Relaxed structures from a DFT study of Ti on Ir's site at the top of the slip by 1/6[11-2] on (111) in Ir (Fm-3m)

They can include metastable forms and reference structures, such as a clean host or a free molecule. Learned potentials proposed many of the starting structures, and made any amorphous part.

A guest at one site (Ir119Ti), relaxed in r2SCAN with the slip held:
120
Lattice="8.1569 -4.7094 0 0 9.4187 0 -0.571 1.2401 22.2693" pbc="T T T"
Ir 5.439 -1.571 1.073
Ir 1.36 0.785 1.074
Ir 4.077 0.785 1.076
Ir 6.797 0.785 1.074
Ir -0.003 3.141 1.078
Ir 2.719 3.139 1.075
Ir 5.44 3.14 1.077
Ir 1.36 5.495 1.073
Ir 4.078 5.494 1.073
Ir 6.798 5.494 1.074
Ir -0.001 7.849 1.074
Ir 2.719 7.846 1.079
Ir 4.077 -0.783 3.293
Ir 6.796 -0.785 3.299
Ir 0.001 1.571 3.292
Ir 2.719 1.57 3.304
Ir 5.436 1.571 3.291
Ir 1.361 3.924 3.292
Ir 4.077 3.923 3.292
Ir 6.798 3.924 3.299
Ir 0 6.278 3.293
Ir 2.719 6.278 3.299
Ir 5.438 6.279 3.292
Ir 1.361 8.634 3.292
Ir 6.801 -2.36 5.519
Ir 2.721 0.002 5.522
Ir 5.449 -0.004 5.499
Ir 6.794 2.349 5.519
Ir 1.362 2.355 5.523
Ir 4.078 2.354 5.524
Ir 0.005 4.709 5.518
Ir 2.72 4.721 5.499
Ir 5.432 4.709 5.519
Ir 1.357 7.069 5.52
Ir 4.08 7.069 5.517
Ir -0.014 9.41 5.492
Ir 5.44 -1.566 7.735
Ir 1.369 0.79 7.738
Ir 6.795 0.781 7.734
Ir 0.007 3.141 7.737
Ir 5.431 3.136 7.741
Ir 1.365 5.494 7.735
Ir 4.074 5.493 7.734
Ir 6.802 5.491 7.733
Ir -0.001 7.853 7.734
Ir 2.724 7.855 7.737
Ir 4.062 0.794 7.765
Ir 2.718 3.122 7.765
Ir 4.066 -0.782 9.939
Ir 6.797 -0.784 9.936
Ir 0.009 1.579 9.916
Ir 5.43 1.572 9.93
Ir 1.355 3.912 9.938
Ir 4.076 3.917 9.931
Ir 6.803 3.927 9.94
Ir 0.001 6.282 9.941
Ir 2.72 6.279 9.936
Ir 5.441 6.279 9.94
Ir 1.371 8.638 9.917
Ti 2.716 1.567 10.017
Ir 0.805 0.465 12.224
Ir 4.846 2.797 12.25
Ir 4.86 -1.9 12.259
Ir 7.586 -1.902 12.257
Ir 3.534 0.434 12.277
Ir 6.223 0.461 12.256
Ir 2.143 2.844 12.275
Ir 7.582 2.812 12.261
Ir 0.785 5.159 12.259
Ir 3.511 5.16 12.256
Ir 6.225 5.161 12.261
Ir 2.146 7.52 12.256
Ir 7.592 -3.469 14.456
Ir 3.504 -1.127 14.488
Ir 6.224 -1.115 14.463
Ir 2.15 1.241 14.453
Ir 4.869 1.244 14.47
Ir 7.585 1.241 14.464
Ir 0.777 3.598 14.489
Ir 3.51 3.594 14.47
Ir 6.229 3.596 14.464
Ir 2.146 5.948 14.463
Ir 4.869 5.949 14.465
Ir 0.792 8.309 14.456
Ir 6.227 -2.686 16.681
Ir 2.146 -0.328 16.683
Ir 4.868 -0.329 16.685
Ir 7.584 -0.33 16.682
Ir 0.789 2.022 16.683
Ir 3.507 2.025 16.68
Ir 6.227 2.027 16.685
Ir 2.149 4.38 16.685
Ir 4.87 4.38 16.685
Ir 7.586 4.38 16.682
Ir 0.788 6.736 16.68
Ir 3.505 6.733 16.681
Ir 4.867 -1.901 18.904
Ir 7.585 -1.899 18.905
Ir 0.788 0.455 18.903
Ir 3.508 0.455 18.905
Ir 6.227 0.455 18.905
Ir 2.149 2.81 18.903
Ir 4.866 2.81 18.903
Ir 7.587 2.81 18.905
Ir 0.788 5.165 18.904
Ir 3.507 5.165 18.903
Ir 6.227 5.165 18.907
Ir 2.147 7.52 18.907
Ir 7.586 -3.469 21.124
Ir 3.508 -1.114 21.125
Ir 6.227 -1.115 21.123
Ir 2.148 1.241 21.123
Ir 4.866 1.242 21.127
Ir 7.586 1.241 21.124
Ir 0.79 3.595 21.124
Ir 3.506 3.592 21.124
Ir 6.226 3.595 21.125
Ir 2.148 5.949 21.123
Ir 4.867 5.95 21.125
Ir 0.789 8.304 21.125

A guest at one site (Ir119Ti), relaxed in r2SCAN with the slip held:
120
Lattice="8.1569 -4.7094 0 0 9.4187 0 -0.571 1.2401 22.2693" pbc="T T T"
Ir 5.437 -1.57 1.077
Ir 1.36 0.785 1.081
Ir 4.078 0.786 1.073
Ir 6.798 0.785 1.075
Ir 0 3.139 1.072
Ir 2.719 3.139 1.073
Ir 5.439 3.14 1.08
Ir 1.359 5.493 1.078
Ir 4.079 5.494 1.075
Ir 6.798 5.495 1.071
Ir 0 7.849 1.071
Ir 2.718 7.849 1.072
Ir 4.088 -0.79 3.277
Ir 6.802 -0.787 3.298
Ir 0.002 1.569 3.298
Ir 2.716 1.568 3.3
Ir 5.434 1.566 3.298
Ir 1.36 3.935 3.277
Ir 4.073 3.923 3.299
Ir 6.788 3.919 3.277
Ir -0.001 6.284 3.298
Ir 2.72 6.284 3.298
Ir 5.441 6.276 3.297
Ir 1.36 8.636 3.299
Ir 6.802 -2.357 5.525
Ir 2.711 0.005 5.528
Ir 5.438 -0.004 5.517
Ir 1.36 2.347 5.529
Ir 4.075 2.352 5.525
Ir 6.795 2.355 5.518
Ir 0.003 4.71 5.519
Ir 2.716 4.711 5.518
Ir 5.437 4.707 5.518
Ir 1.36 7.069 5.525
Ir 4.081 7.067 5.519
Ir 0.006 9.421 5.522
Ir 5.436 -1.57 7.734
Ir 4.053 0.783 7.736
Ir 6.797 0.785 7.733
Ir 0.011 3.123 7.736
Ir 2.706 3.119 7.736
Ir 5.439 3.14 7.731
Ir 1.358 5.492 7.734
Ir 4.077 5.494 7.733
Ir 6.823 5.494 7.732
Ir 0.012 7.87 7.732
Ir 2.71 7.867 7.737
Ti 1.363 0.787 7.777
Ir 4.07 -0.783 9.936
Ir 6.792 -0.785 9.935
Ir -0.003 1.555 9.933
Ir 2.736 1.58 9.94
Ir 5.445 1.573 9.933
Ir 1.357 3.917 9.935
Ir 4.085 3.929 9.934
Ir 6.802 3.927 9.929
Ir 0.002 6.275 9.933
Ir 2.716 6.275 9.935
Ir 5.436 6.284 9.932
Ir 1.346 8.638 9.931
Ir 4.867 -1.898 12.26
Ir 7.585 -1.889 12.276
Ir 0.792 0.457 12.253
Ir 3.506 0.451 12.264
Ir 6.223 0.458 12.26
Ir 2.143 2.811 12.264
Ir 4.863 2.807 12.261
Ir 7.588 2.81 12.255
Ir 0.789 5.164 12.26
Ir 3.508 5.16 12.26
Ir 6.226 5.167 12.255
Ir 2.157 7.512 12.276
Ir 7.586 -3.471 14.463
Ir 3.509 -1.116 14.475
Ir 6.227 -1.114 14.465
Ir 2.146 1.239 14.464
Ir 4.866 1.241 14.466
Ir 7.585 1.242 14.464
Ir 0.788 3.597 14.474
Ir 3.508 3.594 14.466
Ir 6.228 3.596 14.465
Ir 4.868 5.947 14.464
Ir 2.149 5.95 14.464
Ir 0.787 8.305 14.463
Ir 6.226 -2.685 16.682
Ir 2.148 -0.33 16.684
Ir 4.867 -0.329 16.684
Ir 7.586 -0.329 16.682
Ir 0.789 2.024 16.682
Ir 3.508 2.025 16.681
Ir 6.226 2.025 16.683
Ir 2.148 4.38 16.681
Ir 4.867 4.38 16.684
Ir 7.586 4.379 16.682
Ir 0.788 6.735 16.684
Ir 3.507 6.733 16.682
Ir 4.867 -1.9 18.905
Ir 7.587 -1.9 18.903
Ir 0.788 0.457 18.903
Ir 3.507 0.456 18.906
Ir 6.227 0.456 18.905
Ir 2.147 2.808 18.904
Ir 4.866 2.81 18.905
Ir 7.586 2.81 18.906
Ir 0.789 5.164 18.904
Ir 3.508 5.164 18.906
Ir 6.226 5.164 18.904
Ir 2.148 7.519 18.906
Ir 7.587 -3.469 21.124
Ir 3.508 -1.114 21.123
Ir 6.225 -1.114 21.126
Ir 2.147 1.241 21.124
Ir 4.867 1.24 21.124
Ir 7.586 1.241 21.123
Ir 0.788 3.595 21.124
Ir 3.509 3.595 21.127
Ir 6.226 3.595 21.124
Ir 2.148 5.95 21.123
Ir 4.867 5.949 21.124
Ir 0.789 8.302 21.126

A guest at one site (Ir119Ti), relaxed in r2SCAN with the slip held:
120
Lattice="8.1569 -4.7094 0 0 9.4187 0 -0.571 1.2401 22.2693" pbc="T T T"
Ir 5.441 -1.574 1.078
Ir 1.36 0.787 1.078
Ir 4.09 0.778 1.055
Ir 6.802 0.784 1.079
Ir 0.002 3.139 1.078
Ir 2.717 3.139 1.078
Ir 5.434 3.136 1.078
Ir 1.359 5.507 1.055
Ir 4.074 5.493 1.079
Ir 6.786 5.488 1.056
Ir -0.001 7.854 1.078
Ir 2.72 7.854 1.078
Ir 4.081 -0.782 3.297
Ir 6.801 -0.787 3.302
Ir 0.007 1.573 3.305
Ir 2.711 1.573 3.303
Ir 5.437 1.567 3.298
Ir 1.359 3.918 3.304
Ir 4.075 3.922 3.302
Ir 6.795 3.927 3.297
Ir 0.003 6.28 3.298
Ir 2.716 6.28 3.297
Ir 5.438 6.276 3.298
Ir 1.36 8.638 3.302
Ir 6.819 -2.355 5.517
Ir 2.709 0.02 5.517
Ir 5.439 0 5.517
Ti 1.358 2.354 5.51
Ir 4.057 2.354 5.518
Ir 6.798 2.355 5.518
Ir 0.012 4.69 5.516
Ir 2.708 4.692 5.516
Ir 5.437 4.709 5.516
Ir 1.36 7.065 5.517
Ir 4.078 7.064 5.518
Ir 0.01 9.437 5.517
Ir 5.439 -1.566 7.732
Ir 1.358 0.795 7.726
Ir 4.075 0.786 7.726
Ir 6.796 0.781 7.732
Ir 0.01 3.133 7.726
Ir 2.709 3.135 7.723
Ir 5.437 3.143 7.732
Ir 1.359 5.491 7.726
Ir 4.081 5.491 7.732
Ir 6.801 5.497 7.727
Ir 0.003 7.848 7.732
Ir 2.716 7.85 7.732
Ir 4.072 -0.784 9.935
Ir -0.006 1.567 9.94
Ir 2.72 1.572 9.935
Ir 5.436 1.575 9.937
Ir 1.361 3.924 9.935
Ir 6.801 3.926 9.933
Ir -0.003 6.273 9.935
Ir 2.722 6.275 9.936
Ir 5.44 6.282 9.934
Ir 6.793 -0.775 9.962
Ir 4.082 3.926 9.962
Ir 1.367 8.625 9.962
Ir 4.868 -1.9 12.259
Ir 7.587 -1.898 12.265
Ir 0.79 0.455 12.266
Ir 3.509 0.455 12.263
Ir 6.224 0.453 12.261
Ir 2.146 2.809 12.256
Ir 4.868 2.81 12.268
Ir 7.586 2.811 12.259
Ir 0.79 5.166 12.262
Ir 3.507 5.165 12.267
Ir 6.227 5.166 12.258
Ir 2.144 7.519 12.26
Ir 7.585 -3.47 14.466
Ir 3.507 -1.116 14.464
Ir 6.226 -1.115 14.468
Ir 2.149 1.241 14.467
Ir 4.867 1.241 14.468
Ir 7.585 1.24 14.464
Ir 0.791 3.595 14.465
Ir 3.508 3.594 14.467
Ir 6.227 3.595 14.466
Ir 2.148 5.949 14.466
Ir 4.867 5.95 14.467
Ir 0.788 8.305 14.469
Ir 6.227 -2.684 16.683
Ir 2.149 -0.329 16.684
Ir 4.867 -0.331 16.684
Ir 7.587 -0.33 16.682
Ir 0.788 2.026 16.681
Ir 3.506 2.026 16.685
Ir 6.227 2.025 16.683
Ir 2.147 4.378 16.683
Ir 4.867 4.38 16.684
Ir 7.586 4.38 16.685
Ir 0.788 6.734 16.683
Ir 3.507 6.735 16.683
Ir 4.866 -1.901 18.904
Ir 7.586 -1.899 18.905
Ir 0.789 0.453 18.907
Ir 3.508 0.455 18.904
Ir 6.225 0.456 18.906
Ir 2.147 2.811 18.904
Ir 4.868 2.81 18.904
Ir 7.586 2.811 18.904
Ir 0.789 5.164 18.905
Ir 3.509 5.166 18.908
Ir 6.226 5.164 18.903
Ir 2.148 7.52 18.903
Ir 7.586 -3.469 21.121
Ir 3.507 -1.115 21.125
Ir 6.227 -1.114 21.122
Ir 2.148 1.241 21.121
Ir 4.867 1.24 21.126
Ir 7.586 1.24 21.121
Ir 0.789 3.594 21.13
Ir 3.507 3.596 21.121
Ir 6.226 3.594 21.125
Ir 2.148 5.949 21.122
Ir 4.867 5.95 21.127
Ir 0.789 8.305 21.127

A guest at one site (Ir119Ti), relaxed in r2SCAN with the slip held:
120
Lattice="8.1569 -4.7094 0 0 9.4187 0 -0.571 1.2401 22.2693" pbc="T T T"
Ir 5.44 -1.567 1.077
Ir 1.367 0.789 1.086
Ir 4.071 0.79 1.085
Ir 6.796 0.781 1.077
Ir 0.004 3.137 1.081
Ir 2.72 3.132 1.085
Ir 5.434 3.137 1.082
Ir 1.363 5.495 1.077
Ir 4.075 5.494 1.076
Ir 6.798 5.491 1.078
Ir -0.003 7.852 1.077
Ir 2.719 7.853 1.082
Ir 4.067 -0.766 3.297
Ir 6.797 -0.784 3.295
Ir 0.021 1.57 3.294
Ti 2.719 1.569 3.294
Ir 5.417 1.57 3.296
Ir 1.369 3.905 3.295
Ir 4.068 3.906 3.295
Ir 6.798 3.925 3.296
Ir 0 6.28 3.296
Ir 2.719 6.279 3.295
Ir 5.438 6.279 3.296
Ir 1.37 8.652 3.295
Ir 6.799 -2.352 5.516
Ir 2.72 0.006 5.508
Ir 5.434 0.002 5.511
Ir 1.367 2.352 5.508
Ir 4.07 2.35 5.508
Ir 6.796 2.357 5.516
Ir -0.002 4.707 5.515
Ir 2.719 4.705 5.51
Ir 5.439 4.707 5.516
Ir 1.362 7.065 5.516
Ir 4.076 7.063 5.515
Ir 0.004 9.421 5.511
Ir 5.433 -1.568 7.731
Ir 1.363 0.787 7.73
Ir 4.075 0.785 7.731
Ir 6.793 0.789 7.731
Ir 2.717 3.137 7.73
Ir 1.358 5.489 7.731
Ir 4.079 5.489 7.731
Ir 6.802 5.499 7.732
Ir 0.005 7.85 7.732
Ir -0.013 3.144 7.754
Ir 5.453 3.148 7.753
Ir 2.717 7.837 7.753
Ir 4.08 -0.785 9.942
Ir 6.799 -0.784 9.936
Ir 0 1.567 9.943
Ir 2.719 1.571 9.933
Ir 5.436 1.569 9.942
Ir 1.36 3.925 9.941
Ir 4.077 3.924 9.942
Ir 6.795 3.923 9.935
Ir 0.001 6.279 9.939
Ir 2.72 6.28 9.935
Ir 5.438 6.28 9.939
Ir 1.358 8.636 9.943
Ir 4.867 -1.9 12.263
Ir 7.586 -1.9 12.263
Ir 0.788 0.456 12.263
Ir 3.507 0.456 12.262
Ir 6.227 0.455 12.261
Ir 2.148 2.808 12.259
Ir 4.868 2.81 12.261
Ir 7.586 2.81 12.261
Ir 0.788 5.165 12.262
Ir 3.507 5.166 12.259
Ir 6.227 5.165 12.263
Ir 2.148 7.52 12.264
Ir 7.586 -3.469 14.467
Ir 3.508 -1.114 14.468
Ir 6.227 -1.115 14.467
Ir 2.148 1.241 14.465
Ir 4.866 1.241 14.467
Ir 7.586 1.24 14.467
Ir 0.79 3.595 14.465
Ir 3.506 3.593 14.465
Ir 6.226 3.595 14.467
Ir 2.148 5.949 14.466
Ir 4.867 5.95 14.467
Ir 0.789 8.304 14.468
Ir 6.226 -2.685 16.683
Ir 2.148 -0.331 16.685
Ir 4.868 -0.329 16.682
Ir 7.584 -0.329 16.684
Ir 0.789 2.025 16.683
Ir 3.507 2.025 16.683
Ir 6.226 2.025 16.682
Ir 2.148 4.379 16.683
Ir 4.868 4.38 16.685
Ir 7.585 4.38 16.681
Ir 0.789 6.735 16.683
Ir 3.507 6.734 16.681
Ir 4.867 -1.9 18.905
Ir 7.586 -1.899 18.901
Ir 0.789 0.455 18.902
Ir 3.507 0.456 18.901
Ir 6.227 0.455 18.907
Ir 2.148 2.81 18.91
Ir 4.867 2.811 18.902
Ir 7.586 2.81 18.905
Ir 0.789 5.164 18.901
Ir 3.508 5.164 18.902
Ir 6.227 5.165 18.907
Ir 2.148 7.52 18.907
Ir 7.575 -3.476 21.104
Ir 3.509 -1.109 21.127
Ir 6.23 -1.119 21.127
Ir 2.148 1.242 21.128
Ir 4.878 1.234 21.104
Ir 7.591 1.239 21.128
Ir 0.79 3.594 21.128
Ir 3.506 3.593 21.129
Ir 6.223 3.591 21.126
Ir 4.861 5.948 21.128
Ir 2.148 5.962 21.104
Ir 0.787 8.31 21.128

A guest at one site (Ir119Ti), relaxed in r2SCAN with the slip held:
120
Lattice="8.1569 -4.7094 0 0 9.4187 0 -0.571 1.2401 22.2693" pbc="T T T"
Ir 5.438 -1.569 1.076
Ti 1.36 0.785 1.075
Ir 4.057 0.785 1.076
Ir 6.798 0.785 1.075
Ir 0.01 3.122 1.075
Ir 2.708 3.121 1.075
Ir 5.438 3.14 1.076
Ir 1.359 5.494 1.075
Ir 4.078 5.494 1.075
Ir 6.819 5.494 1.075
Ir 0.011 7.868 1.076
Ir 2.709 7.866 1.076
Ir 4.074 -0.783 3.289
Ir 6.795 -0.787 3.293
Ir 0.007 1.565 3.286
Ir 2.713 1.566 3.288
Ir 5.437 1.573 3.294
Ir 1.359 3.92 3.289
Ir 4.081 3.922 3.293
Ir 6.801 3.927 3.289
Ir 0.003 6.279 3.293
Ir 2.716 6.278 3.293
Ir 5.439 6.283 3.293
Ir 1.359 8.641 3.285
Ir 6.786 -2.348 5.537
Ir 2.718 0.001 5.514
Ir 5.434 0.003 5.515
Ir 1.359 2.353 5.514
Ir 4.089 2.361 5.538
Ir 6.803 2.356 5.515
Ir -0.002 4.704 5.514
Ir 2.72 4.704 5.515
Ir 5.442 4.713 5.515
Ir 1.36 7.051 5.537
Ir 4.073 7.066 5.514
Ir 0.002 9.42 5.513
Ir 5.437 -1.569 7.732
Ir 1.359 0.785 7.728
Ir 4.079 0.784 7.738
Ir 6.797 0.785 7.735
Ir 0 3.139 7.737
Ir 2.719 3.14 7.738
Ir 5.438 3.14 7.731
Ir 1.36 5.495 7.732
Ir 4.078 5.494 7.734
Ir 6.798 5.494 7.736
Ir 0 7.849 7.737
Ir 2.719 7.85 7.737
Ir 4.078 -0.788 9.938
Ir 6.797 -0.785 9.94
Ir 0.001 1.57 9.937
Ir 2.718 1.569 9.938
Ir 5.438 1.571 9.94
Ir 1.356 3.925 9.936
Ir 4.079 3.924 9.941
Ir 6.798 3.925 9.937
Ir 0.002 6.279 9.94
Ir 2.72 6.279 9.94
Ir 5.439 6.28 9.939
Ir 1.359 8.635 9.937
Ir 4.868 -1.901 12.261
Ir 7.588 -1.9 12.26
Ir 0.788 0.456 12.259
Ir 3.507 0.458 12.264
Ir 6.226 0.455 12.262
Ir 2.15 2.809 12.262
Ir 4.866 2.809 12.263
Ir 7.586 2.81 12.262
Ir 0.788 5.164 12.261
Ir 3.505 5.163 12.262
Ir 6.226 5.165 12.261
Ir 2.149 7.52 12.263
Ir 7.586 -3.469 14.465
Ir 3.508 -1.114 14.465
Ir 6.224 -1.114 14.468
Ir 2.147 1.241 14.467
Ir 4.867 1.24 14.466
Ir 7.586 1.24 14.465
Ir 0.789 3.594 14.466
Ir 3.511 3.597 14.471
Ir 6.226 3.595 14.465
Ir 2.148 5.95 14.465
Ir 4.866 5.949 14.465
Ir 0.788 8.302 14.467
Ir 6.227 -2.684 16.679
Ir 2.147 -0.33 16.679
Ir 4.867 -0.329 16.685
Ir 7.586 -0.33 16.679
Ir 0.789 2.025 16.688
Ir 3.507 2.025 16.68
Ir 6.226 2.025 16.683
Ir 2.148 4.379 16.68
Ir 4.867 4.38 16.686
Ir 7.586 4.38 16.679
Ir 0.789 6.734 16.686
Ir 3.507 6.734 16.683
Ir 4.871 -1.904 18.908
Ir 7.587 -1.901 18.908
Ir 3.519 0.449 18.885
Ir 0.789 0.457 18.908
Ir 6.232 0.454 18.908
Ir 2.147 2.809 18.909
Ir 4.863 2.806 18.908
Ir 7.584 2.816 18.908
Ir 0.788 5.178 18.885
Ir 3.502 5.163 18.908
Ir 6.215 5.158 18.884
Ir 2.15 7.525 18.908
Ir 7.593 -3.466 21.134
Ir 3.51 -1.112 21.126
Ir 6.231 -1.117 21.131
Ir 2.14 1.245 21.134
Ir 4.865 1.237 21.126
Ir 7.589 1.241 21.126
Ir 0.789 3.587 21.134
Ir 3.504 3.592 21.131
Ir 6.225 3.598 21.126
Ir 2.145 5.949 21.127
Ir 4.868 5.947 21.126
Ir 0.789 8.309 21.132
